Relaxed structures from a DFT study of these cases:
- H2O adsorbed on a full inhibitor layer of (dimethylamino)trimethylsilane (bound by SiMe3(NMe2) → SiC5H14N* + ½ H2; 1.8 per nm²) on bare Pt(111)
- the reaction C5H14NSi* + H2O → SiMe3(NMe2) + OH* at a full inhibitor layer of (dimethylamino)trimethylsilane (bound by SiMe3(NMe2) → SiC5H14N* + ½ H2; 1.8 per nm²) on bare Pt(111)

They can include metastable forms and reference structures, such as a clean host or a free molecule. Learned potentials proposed many of the starting structures, and made any amorphous part.

A slab (C15H44N3OPt100Si3), relaxed in r2SCAN+rVV10 with the first 50 atoms held:
166
Lattice="13.878 0 0 -6.939 12.0187 0 0 0 27.5" pbc="T T F"
Pt 0 1.602 6
Pt 2.776 1.602 6
Pt 5.551 1.602 6
Pt 8.327 1.602 6
Pt 11.102 1.602 6
Pt -1.388 4.006 6
Pt 1.388 4.006 6
Pt 4.163 4.006 6
Pt 6.939 4.006 6
Pt 9.715 4.006 6
Pt -2.776 6.41 6
Pt 0 6.41 6
Pt 2.776 6.41 6
Pt 5.551 6.41 6
Pt 8.327 6.41 6
Pt -4.163 8.814 6
Pt -1.388 8.814 6
Pt 1.388 8.814 6
Pt 4.163 8.814 6
Pt 6.939 8.814 6
Pt -5.551 11.217 6
Pt -2.776 11.217 6
Pt 0 11.217 6
Pt 2.776 11.217 6
Pt 5.551 11.217 6
Pt 1.388 0.801 8.266
Pt 4.163 0.801 8.266
Pt 6.939 0.801 8.266
Pt 9.715 0.801 8.266
Pt 12.49 0.801 8.266
Pt 0 3.205 8.266
Pt 2.776 3.205 8.266
Pt 5.551 3.205 8.266
Pt 8.327 3.205 8.266
Pt 11.102 3.205 8.266
Pt -1.388 5.609 8.266
Pt 1.388 5.609 8.266
Pt 4.163 5.609 8.266
Pt 6.939 5.609 8.266
Pt 9.715 5.609 8.266
Pt -2.776 8.012 8.266
Pt 0 8.012 8.266
Pt 2.776 8.012 8.266
Pt 5.551 8.012 8.266
Pt 8.327 8.012 8.266
Pt -4.163 10.416 8.266
Pt -1.388 10.416 8.266
Pt 1.388 10.416 8.266
Pt 4.163 10.416 8.266
Pt 6.939 10.416 8.266
Pt 0.011 0.024 10.511
Pt 2.791 0.005 10.483
Pt -1.368 2.386 10.536
Pt 4.176 2.389 10.488
Pt 6.965 2.398 10.484
Pt 9.723 2.4 10.485
Pt -2.751 4.804 10.491
Pt 2.756 4.783 10.54
Pt 5.549 4.8 10.483
Pt 8.341 4.842 10.539
Pt -1.39 7.198 10.479
Pt 1.393 7.223 10.483
Pt 4.167 7.213 10.476
Pt 6.958 7.202 10.542
Pt -5.533 9.611 10.529
Pt -2.799 9.584 10.515
Pt 0.001 9.625 10.537
Pt 2.784 9.64 10.534
Pt 5.57 9.618 10.484
Pt -1.346 11.994 10.541
Pt 4.141 12.008 10.523
Pt 1.377 2.418 10.596
Pt 0.029 4.788 10.553
Pt 9.688 7.212 10.609
Pt 1.387 11.984 10.611
Pt -1.387 8.791 12.741
Pt -2.76 11.207 12.743
Pt 5.574 11.221 12.747
Pt 2.825 1.58 12.768
Pt 5.58 1.609 12.77
Pt 8.35 1.626 12.78
Pt 11.119 1.606 12.768
Pt -1.395 4.007 12.787
Pt 4.204 3.996 12.761
Pt 6.951 3.994 12.755
Pt 9.734 4 12.757
Pt -2.75 6.393 12.788
Pt 0.008 6.426 12.754
Pt 2.793 6.415 12.755
Pt 5.528 6.406 12.75
Pt 1.428 8.785 12.763
Pt 4.178 8.803 12.77
Pt 6.924 8.834 12.763
Pt -5.535 11.216 12.756
Pt 0.02 1.587 12.963
Pt 1.42 3.995 13.001
Pt 8.308 6.421 13.003
Pt -4.149 8.827 12.971
Pt 0.043 11.202 13.002
Pt 2.826 11.225 12.992
C 0.013 1.426 15.012
C -4.092 8.912 15.026
C 2.958 11.216 15.044
H 3.564 1.768 15.127
H 11.338 3.629 15.14
H 6.121 8.799 15.089
H -0.902 9.092 15.097
H 7.803 2.108 15.152
N 1.448 4.121 15.201
H 9.148 4.493 15.227
H 0.381 5.948 15.166
N 8.179 6.365 15.2
N -0.037 11.022 15.201
H 0.184 0.371 15.264
H 10.735 2.289 15.328
H 3.568 4.199 15.31
H 6.799 4.766 15.303
H 2.76 5.774 15.308
H 6.054 6.375 15.276
H -3.128 8.502 15.346
H 0.852 9.096 15.329
H -4.113 9.969 15.323
H 3.187 10.185 15.342
H -2.139 11.148 15.286
H 3.827 11.82 15.338
H 5.633 0.685 15.38
H 12.89 1.695 15.36
H -0.624 4.51 15.42
H 10.231 5.879 15.438
C -0.077 9.598 15.613
C 2.702 4.748 15.684
C 0.329 4.975 15.67
C 9.252 5.471 15.699
C 6.892 5.794 15.668
C -1.27 11.666 15.704
Si 1.27 2.433 15.915
O 11.099 3.017 15.857
Si 8.404 8.048 15.896
Si 1.449 11.804 15.943
C 2.963 1.664 16.038
C 6.767 8.938 15.964
H 6.955 10.013 16.045
C 8.065 1.613 16.095
H 2.837 0.592 16.219
H 8.948 2.115 16.5
H -0.23 9.526 16.696
H 7.245 1.776 16.801
H 2.711 4.764 16.783
H 0.399 5.122 16.753
H 9.173 5.346 16.784
H 6.865 5.79 16.766
H -1.31 11.611 16.8
H 3.527 2.087 16.875
H 6.205 8.626 16.851
C 0.65 2.651 17.674
H -0.39 2.98 17.701
C 8.928 7.83 17.69
C 1.582 11.178 17.712
H -3.944 7.421 17.795
H 1.872 10.128 17.771
H 0.695 1.672 18.161
H -4.953 8.821 18.154
H 2.366 11.761 18.205
H 1.255 3.335 18.273
H 8.242 7.206 18.268
H 0.666 11.319 18.293

A slab (C15H44N3OPt100Si3), relaxed in r2SCAN+rVV10 with the first 50 atoms held:
166
Lattice="13.878 0 0 -6.939 12.0187 0 0 0 27.5" pbc="T T F"
Pt 0 1.602 6
Pt 2.776 1.602 6
Pt 5.551 1.602 6
Pt 8.327 1.602 6
Pt 11.102 1.602 6
Pt -1.388 4.006 6
Pt 1.388 4.006 6
Pt 4.163 4.006 6
Pt 6.939 4.006 6
Pt 9.715 4.006 6
Pt -2.776 6.41 6
Pt 0 6.41 6
Pt 2.776 6.41 6
Pt 5.551 6.41 6
Pt 8.327 6.41 6
Pt -4.163 8.814 6
Pt -1.388 8.814 6
Pt 1.388 8.814 6
Pt 4.163 8.814 6
Pt 6.939 8.814 6
Pt -5.551 11.217 6
Pt -2.776 11.217 6
Pt 0 11.217 6
Pt 2.776 11.217 6
Pt 5.551 11.217 6
Pt 1.388 0.801 8.266
Pt 4.163 0.801 8.266
Pt 6.939 0.801 8.266
Pt 9.715 0.801 8.266
Pt 12.49 0.801 8.266
Pt 0 3.205 8.266
Pt 2.776 3.205 8.266
Pt 5.551 3.205 8.266
Pt 8.327 3.205 8.266
Pt 11.102 3.205 8.266
Pt -1.388 5.609 8.266
Pt 1.388 5.609 8.266
Pt 4.163 5.609 8.266
Pt 6.939 5.609 8.266
Pt 9.715 5.609 8.266
Pt -2.776 8.012 8.266
Pt 0 8.012 8.266
Pt 2.776 8.012 8.266
Pt 5.551 8.012 8.266
Pt 8.327 8.012 8.266
Pt -4.163 10.416 8.266
Pt -1.388 10.416 8.266
Pt 1.388 10.416 8.266
Pt 4.163 10.416 8.266
Pt 6.939 10.416 8.266
Pt 0.016 0.023 10.514
Pt 2.791 0.003 10.487
Pt -1.374 2.383 10.529
Pt 4.17 2.389 10.49
Pt 6.961 2.399 10.483
Pt 9.721 2.397 10.48
Pt -2.755 4.805 10.485
Pt 0.025 4.789 10.547
Pt 2.751 4.777 10.547
Pt 5.545 4.798 10.487
Pt 8.34 4.84 10.538
Pt -1.385 7.204 10.475
Pt 1.399 7.221 10.484
Pt 4.171 7.203 10.479
Pt -5.531 9.61 10.534
Pt -2.797 9.586 10.517
Pt 0.005 9.628 10.543
Pt 2.79 9.63 10.529
Pt 5.576 9.61 10.484
Pt -1.347 11.994 10.542
Pt 4.146 12.004 10.521
Pt 1.371 2.415 10.602
Pt 6.961 7.196 10.551
Pt 9.69 7.214 10.6
Pt 1.391 11.982 10.6
Pt 0.013 6.427 12.748
Pt -1.379 8.796 12.745
Pt 5.581 11.207 12.746
Pt 2.819 1.575 12.773
Pt 5.573 1.611 12.767
Pt 8.347 1.617 12.767
Pt 11.11 1.601 12.764
Pt -1.4 4.002 12.77
Pt 4.198 3.993 12.774
Pt 6.947 3.99 12.756
Pt 9.735 3.987 12.751
Pt -2.741 6.395 12.771
Pt 2.797 6.407 12.763
Pt 5.539 6.394 12.766
Pt 1.431 8.779 12.767
Pt 4.188 8.785 12.766
Pt 6.935 8.821 12.77
Pt -5.535 11.213 12.768
Pt -2.758 11.207 12.751
Pt 0.003 1.583 12.961
Pt 1.409 3.99 13.001
Pt 8.332 6.402 13
Pt -4.143 8.824 12.974
Pt 0.046 11.213 13
Pt 2.831 11.201 12.961
C -0.146 1.496 15.01
C -4.057 8.89 15.028
C 3.009 11.122 15.006
H 3.424 1.71 15.12
H 7.996 2.12 15.112
H 0.27 5.937 15.144
H 6.187 8.719 15.102
H -0.996 9.256 15.138
N 1.352 4.118 15.208
H 9.405 4.485 15.17
N 8.308 6.295 15.203
N 0.003 11.119 15.206
H -0.065 0.434 15.284
H 12.724 1.845 15.277
H -0.735 4.492 15.337
H 7.011 4.629 15.317
H 2.652 5.778 15.329
H 6.192 6.199 15.337
H -3.082 8.488 15.328
H -4.083 9.942 15.339
H 3.211 10.08 15.285
H -2.083 11.409 15.321
H 3.893 11.713 15.278
H 5.807 0.88 15.381
H 3.465 4.207 15.38
H 10.393 5.938 15.389
H 0.755 9.139 15.361
C 0.207 4.959 15.637
C -0.135 9.708 15.642
C 2.587 4.757 15.721
C 9.448 5.462 15.664
C 7.066 5.654 15.698
C -1.17 11.863 15.718
Si 1.155 2.44 15.925
Si 8.476 7.981 15.908
Si 1.555 11.8 15.922
C 2.82 1.616 16.032
C 8.385 1.638 16.018
C 6.812 8.816 15.998
H 2.663 0.546 16.205
H 9.395 2.028 16.183
H 6.986 9.885 16.157
H 0.231 5.1 16.723
H 9.395 5.321 16.749
H -0.285 9.664 16.727
H 2.565 4.792 16.819
H 7.069 5.63 16.797
H -1.195 11.824 16.816
H 12.544 0.432 16.903
H 7.761 1.943 16.865
H 3.398 2.015 16.871
H 6.247 8.434 16.855
H 5.03 11.07 17.13
O 5.277 11.873 17.601
C 0.56 2.655 17.695
C 9.016 7.772 17.698
C 1.656 11.2 17.698
H -0.466 3.022 17.759
H -3.834 7.417 17.795
H 1.837 10.127 17.777
H 0.58 1.671 18.174
H -4.917 8.755 18.175
H 2.508 11.71 18.158
H 1.197 3.315 18.29
H 8.367 7.105 18.272
H 0.77 11.443 18.291

A slab (C15H42N3Pt100Si3), relaxed in r2SCAN+rVV10 with the first 50 atoms held:
163
Lattice="13.878 0 0 -6.939 12.0187 0 0 0 27.5" pbc="T T F"
Pt 0 1.602 6
Pt 2.776 1.602 6
Pt 5.551 1.602 6
Pt 8.327 1.602 6
Pt 11.102 1.602 6
Pt -1.388 4.006 6
Pt 1.388 4.006 6
Pt 4.163 4.006 6
Pt 6.939 4.006 6
Pt 9.715 4.006 6
Pt -2.776 6.41 6
Pt 0 6.41 6
Pt 2.776 6.41 6
Pt 5.551 6.41 6
Pt 8.327 6.41 6
Pt -4.163 8.814 6
Pt -1.388 8.814 6
Pt 1.388 8.814 6
Pt 4.163 8.814 6
Pt 6.939 8.814 6
Pt -5.551 11.217 6
Pt -2.776 11.217 6
Pt 0 11.217 6
Pt 2.776 11.217 6
Pt 5.551 11.217 6
Pt 1.388 0.801 8.266
Pt 4.163 0.801 8.266
Pt 6.939 0.801 8.266
Pt 9.715 0.801 8.266
Pt 12.49 0.801 8.266
Pt 0 3.205 8.266
Pt 2.776 3.205 8.266
Pt 5.551 3.205 8.266
Pt 8.327 3.205 8.266
Pt 11.102 3.205 8.266
Pt -1.388 5.609 8.266
Pt 1.388 5.609 8.266
Pt 4.163 5.609 8.266
Pt 6.939 5.609 8.266
Pt 9.715 5.609 8.266
Pt -2.776 8.012 8.266
Pt 0 8.012 8.266
Pt 2.776 8.012 8.266
Pt 5.551 8.012 8.266
Pt 8.327 8.012 8.266
Pt -4.163 10.416 8.266
Pt -1.388 10.416 8.266
Pt 1.388 10.416 8.266
Pt 4.163 10.416 8.266
Pt 6.939 10.416 8.266
Pt 0.015 0.024 10.516
Pt 2.79 0.003 10.487
Pt -1.375 2.382 10.528
Pt 4.17 2.388 10.49
Pt 6.962 2.398 10.483
Pt 9.721 2.396 10.48
Pt -2.755 4.805 10.485
Pt 0.025 4.788 10.546
Pt 2.752 4.777 10.545
Pt 5.546 4.797 10.487
Pt 8.341 4.84 10.539
Pt -1.384 7.203 10.475
Pt 1.4 7.221 10.484
Pt 4.172 7.204 10.479
Pt -5.531 9.611 10.535
Pt -2.796 9.586 10.516
Pt 0.006 9.627 10.541
Pt 2.791 9.631 10.531
Pt 5.576 9.611 10.485
Pt -1.347 11.994 10.54
Pt 4.146 12.003 10.522
Pt 1.37 2.414 10.603
Pt 6.961 7.196 10.55
Pt 9.691 7.214 10.599
Pt 1.392 11.98 10.602
Pt 0.014 6.425 12.747
Pt -1.377 8.795 12.742
Pt -2.759 11.206 12.749
Pt 5.582 11.207 12.748
Pt 2.819 1.575 12.772
Pt 5.575 1.609 12.767
Pt 8.348 1.616 12.767
Pt 11.11 1.599 12.764
Pt -1.398 4.002 12.77
Pt 4.2 3.992 12.771
Pt 6.948 3.988 12.757
Pt 9.738 3.985 12.753
Pt -2.739 6.394 12.77
Pt 2.798 6.406 12.761
Pt 5.54 6.392 12.765
Pt 1.433 8.778 12.767
Pt 4.19 8.784 12.766
Pt 6.937 8.821 12.77
Pt -5.537 11.214 12.772
Pt -0.002 1.583 12.969
Pt 1.411 3.987 12.999
Pt 8.334 6.399 12.999
Pt -4.142 8.823 12.971
Pt 0.048 11.21 12.996
Pt 2.836 11.202 12.973
C -0.202 1.539 15.016
C -4.054 8.885 15.025
C 3.003 11.116 15.021
H 3.404 1.695 15.12
H 7.93 2.113 15.106
H 6.159 8.633 15.112
H -0.992 9.243 15.136
N 1.369 4.115 15.206
H 9.411 4.482 15.175
H 0.335 5.962 15.15
N 8.314 6.29 15.206
N -0.005 11.113 15.205
H -0.2 0.488 15.333
H 12.689 1.949 15.264
H -0.707 4.543 15.345
H 7.019 4.623 15.315
H 2.71 5.743 15.322
H 6.199 6.192 15.349
H -3.081 8.48 15.325
H -4.077 9.938 15.338
H 3.176 10.068 15.295
H -2.094 11.39 15.313
H 3.9 11.676 15.315
H 5.787 0.866 15.377
H 3.485 4.154 15.37
H 10.399 5.935 15.382
H 0.759 9.137 15.362
C 0.248 4.985 15.641
C -0.135 9.701 15.642
C 2.621 4.725 15.715
C 9.456 5.462 15.664
C 7.075 5.646 15.703
C -1.185 11.848 15.714
Si 1.135 2.439 15.916
Si 8.474 7.98 15.902
Si 1.541 11.805 15.913
C 2.78 1.572 16.015
C 8.353 1.643 16.003
C 6.805 8.805 15.98
H 6.953 9.888 16.049
H 2.597 0.498 16.128
H 9.361 2.05 16.128
H 0.281 5.122 16.728
H -0.287 9.657 16.727
H 2.603 4.76 16.813
H 9.41 5.325 16.751
H 7.084 5.615 16.802
H -1.214 11.809 16.812
H 3.351 1.916 16.884
H 7.751 1.945 16.865
H 6.266 8.478 16.875
C 0.569 2.675 17.696
C 9.016 7.778 17.694
C 1.626 11.222 17.701
H -0.445 3.072 17.77
H -3.836 7.422 17.791
H 1.833 10.154 17.79
H 0.569 1.69 18.173
H -4.913 8.764 18.166
H 2.453 11.756 18.18
H 1.233 3.315 18.282
H 8.365 7.116 18.272
H 0.724 11.449 18.275

A slab (C10H29N2OPt100Si2), relaxed in r2SCAN+rVV10 with the first 50 atoms held:
144
Lattice="13.878 0 0 -6.939 12.0187 0 0 0 27.5" pbc="T T F"
Pt 0 1.602 6
Pt 2.776 1.602 6
Pt 5.551 1.602 6
Pt 8.327 1.602 6
Pt 11.102 1.602 6
Pt -1.388 4.006 6
Pt 1.388 4.006 6
Pt 4.163 4.006 6
Pt 6.939 4.006 6
Pt 9.715 4.006 6
Pt -2.776 6.41 6
Pt 0 6.41 6
Pt 2.776 6.41 6
Pt 5.551 6.41 6
Pt 8.327 6.41 6
Pt -4.163 8.814 6
Pt -1.388 8.814 6
Pt 1.388 8.814 6
Pt 4.163 8.814 6
Pt 6.939 8.814 6
Pt -5.551 11.217 6
Pt -2.776 11.217 6
Pt 0 11.217 6
Pt 2.776 11.217 6
Pt 5.551 11.217 6
Pt 1.388 0.801 8.266
Pt 4.163 0.801 8.266
Pt 6.939 0.801 8.266
Pt 9.715 0.801 8.266
Pt 12.49 0.801 8.266
Pt 0 3.205 8.266
Pt 2.776 3.205 8.266
Pt 5.551 3.205 8.266
Pt 8.327 3.205 8.266
Pt 11.102 3.205 8.266
Pt -1.388 5.609 8.266
Pt 1.388 5.609 8.266
Pt 4.163 5.609 8.266
Pt 6.939 5.609 8.266
Pt 9.715 5.609 8.266
Pt -2.776 8.012 8.266
Pt 0 8.012 8.266
Pt 2.776 8.012 8.266
Pt 5.551 8.012 8.266
Pt 8.327 8.012 8.266
Pt -4.163 10.416 8.266
Pt -1.388 10.416 8.266
Pt 1.388 10.416 8.266
Pt 4.163 10.416 8.266
Pt 6.939 10.416 8.266
Pt 1.392 2.401 10.503
Pt 4.179 2.395 10.488
Pt 6.963 2.395 10.487
Pt 9.716 2.395 10.487
Pt 12.487 2.385 10.491
Pt -2.761 4.804 10.49
Pt 0.014 4.8 10.502
Pt 2.778 4.805 10.503
Pt 5.554 4.799 10.492
Pt 8.342 4.838 10.54
Pt -1.38 7.203 10.483
Pt 1.398 7.223 10.492
Pt 4.17 7.214 10.488
Pt 6.967 7.203 10.547
Pt -2.788 9.593 10.521
Pt 0.008 9.63 10.542
Pt 2.785 9.635 10.532
Pt 5.571 9.61 10.492
Pt -6.923 12.009 10.523
Pt -4.155 12.016 10.52
Pt -1.346 11.998 10.534
Pt 4.139 12.003 10.525
Pt 9.693 7.221 10.589
Pt -5.525 9.635 10.59
Pt 1.389 11.984 10.608
Pt -1.364 8.783 12.741
Pt -2.744 11.221 12.737
Pt 0.011 1.634 12.775
Pt 2.809 1.63 12.769
Pt 5.561 1.626 12.763
Pt 8.354 1.621 12.773
Pt 11.137 1.604 12.781
Pt -1.354 3.997 12.783
Pt 1.409 4.005 12.797
Pt 4.171 4.008 12.785
Pt 6.942 3.99 12.754
Pt 9.754 3.979 12.75
Pt -2.726 6.379 12.761
Pt 0.03 6.395 12.78
Pt 2.787 6.39 12.785
Pt 5.535 6.396 12.76
Pt 1.428 8.772 12.769
Pt 4.178 8.789 12.77
Pt 6.93 8.818 12.765
Pt 5.564 11.232 12.758
Pt -5.533 11.243 12.896
Pt 8.336 6.386 12.995
Pt -4.125 8.797 12.961
Pt 0.044 11.219 13
Pt 2.826 11.208 12.982
O -5.484 11.452 14.887
H 1.161 0.341 15.043
C -3.996 8.794 15.013
C 2.957 11.1 15.031
H 7.934 2.121 15.091
H 6.175 8.568 15.057
H -1.068 9.281 15.125
H 9.413 4.441 15.154
N 8.319 6.255 15.179
N -0.054 11.137 15.189
H 5.752 0.908 15.348
H 7.015 4.592 15.292
H 6.202 6.165 15.333
H -3.052 8.316 15.296
H -3.974 9.842 15.33
H 3.106 10.046 15.296
H -2.147 11.441 15.288
H 3.863 11.638 15.341
H 10.406 5.893 15.366
H 0.682 9.15 15.367
C 9.459 5.423 15.638
C -0.206 9.729 15.632
C 7.078 5.615 15.677
C -1.232 11.891 15.686
Si 8.486 7.952 15.882
C 6.824 8.779 15.918
H 6.993 9.86 15.933
Si 1.498 11.809 15.917
C 8.337 1.648 15.996
H 9.349 2.04 16.137
H 9.405 5.287 16.724
H -0.37 9.693 16.714
H 7.724 1.964 16.846
H 7.092 5.583 16.774
H 6.277 8.483 16.819
H -1.266 11.855 16.782
C 9.003 7.747 17.678
C 1.566 11.221 17.699
H -3.854 7.38 17.793
H 1.755 10.15 17.789
H -4.923 8.738 18.14
H 8.335 7.098 18.25
H 2.4 11.74 18.182
H 0.666 11.463 18.27
